Relaxed structures from a DFT study of the etch step (*O)3Si(NH2) + HF(g) + NH3(g) → (*O)2SiF(NH2) + *OH + NH3(g) (HF breaking the Si-O back bond, with NH3 as the proton's relay) on α-cristobalite SiO2(101) with 4.9 NH2 per nm²

They can include metastable forms, forms that only their symmetry keeps from distorting, and reference structures, such as a clean host or a free molecule. Many lattices were held, and may come from another functional. Learned potentials proposed many of the starting structures, and made any amorphous part.

A slab (1 F, 25 H, 8 N, 56 O and 32 Si atoms), relaxed in r2SCAN+rVV10 with the first 40 atoms held:
122
Lattice="12.8567 0 0 -2.0524 12.6918 0 0 0 25" pbc="T T F"
H 7.08 2.814 6
H 3.353 5.987 6
H -0.375 9.16 6
H 8.755 12.333 6
H 1.73 0.184 6.474
H 10.859 3.357 6.474
H 7.132 6.53 6.474
H 3.405 9.703 6.474
O 5.86 1.102 7.332
O 2.133 4.275 7.332
O 11.262 7.448 7.332
O 7.535 10.621 7.332
Si 6.589 2.542 7.355
Si 2.862 5.715 7.355
Si -0.866 8.888 7.355
Si 8.264 12.061 7.355
Si 2.254 0.295 7.843
O 9.267 0.518 7.774
Si 11.383 3.467 7.843
O 5.539 3.691 7.774
Si 7.656 6.64 7.843
O 1.812 6.864 7.774
Si 3.929 9.813 7.843
O 10.941 10.037 7.774
O 0 2.816 7.898
O 9.129 5.989 7.898
O 5.402 9.162 7.898
O 1.675 12.335 7.898
Si 5.232 0.017 8.345
O 2.383 1.84 8.29
Si 1.505 3.19 8.345
O 11.512 5.013 8.29
Si 10.634 6.363 8.345
O 7.785 8.186 8.29
Si 6.907 9.536 8.345
O 4.058 11.358 8.29
O 7.806 2.577 8.414
O 4.078 5.75 8.414
O 0.351 8.923 8.414
O 9.481 12.096 8.414
Si 5.378 4.894 8.845
Si 1.652 8.066 8.846
Si 9.099 1.715 8.855
O 10.41 2.664 8.868
O 6.68 5.85 8.868
O 2.952 9.025 8.869
Si 10.783 11.24 8.852
O -0.771 12.195 8.867
O 5.247 0.68 9.803
O 1.58 3.81 9.837
O 10.694 6.992 9.831
O 6.843 10.217 9.815
O 5.193 4.302 10.338
O 1.474 7.464 10.332
O 8.857 1.145 10.354
O 10.629 10.66 10.354
O 9.447 5.152 11.197
Si 4.833 0.423 11.331
O 0.42 1.986 11.301
Si 1.089 3.455 11.331
Si 10.171 6.595 11.305
O 5.792 8.414 11.368
Si 6.53 9.855 11.357
O 2.338 11.588 11.552
O 11.079 0.618 11.655
O 3.634 1.436 11.722
Si 9.603 1.243 11.792
Si 5.825 4.413 11.821
O -0.008 4.543 11.794
O 3.624 6.961 11.838
Si 2.125 7.573 11.809
O 9.098 7.678 11.813
O -0.01 10.288 11.788
Si -1.555 10.756 11.825
O 7.302 3.737 11.852
H 6.628 1.572 12.014
O 7.93 9.912 12.146
O 5.569 10.925 12.119
O 6.139 0.768 12.24
Si 12.526 0.967 12.312
O 9.718 2.785 12.27
Si 8.824 4.133 12.308
O 5.97 5.942 12.319
O 11.408 6.644 12.349
O 2.244 9.104 12.304
O 2.301 3.554 12.397
Si 5.123 7.326 12.36
Si 1.466 10.526 12.413
O -1.583 12.26 12.42
Si 3.563 2.624 12.83
O 4.873 3.583 12.825
Si -0.163 5.787 12.814
O 1.165 6.726 12.802
Si 9.066 8.965 12.798
O 10.477 9.77 12.813
O 8.765 0.47 12.932
Si 5.862 11.873 13.413
N 12.473 1.677 13.858
H 11.992 2.567 13.942
N 8.862 4.755 13.886
H 8.48 5.68 14.048
N 5.252 7.922 13.954
N 1.354 11.124 14.003
H 4.862 8.839 14.142
H 5.996 0.216 14.317
N 3.479 1.883 14.35
H 9.764 4.689 14.346
H 2.919 1.041 14.417
N -0.494 5.162 14.374
N 8.718 8.451 14.384
F 6.832 11.06 14.402
H 2.249 11.325 14.441
H 7.731 8.245 14.523
N 4.539 12.105 14.463
H 12.232 1.084 14.64
H 5.018 7.291 14.709
H 0.754 10.63 14.65
H 0.227 4.576 14.779
H -0.808 5.828 15.068
H 9.008 9.087 15.116
H 3.421 2.431 15.194
H 4.77 11.992 15.44
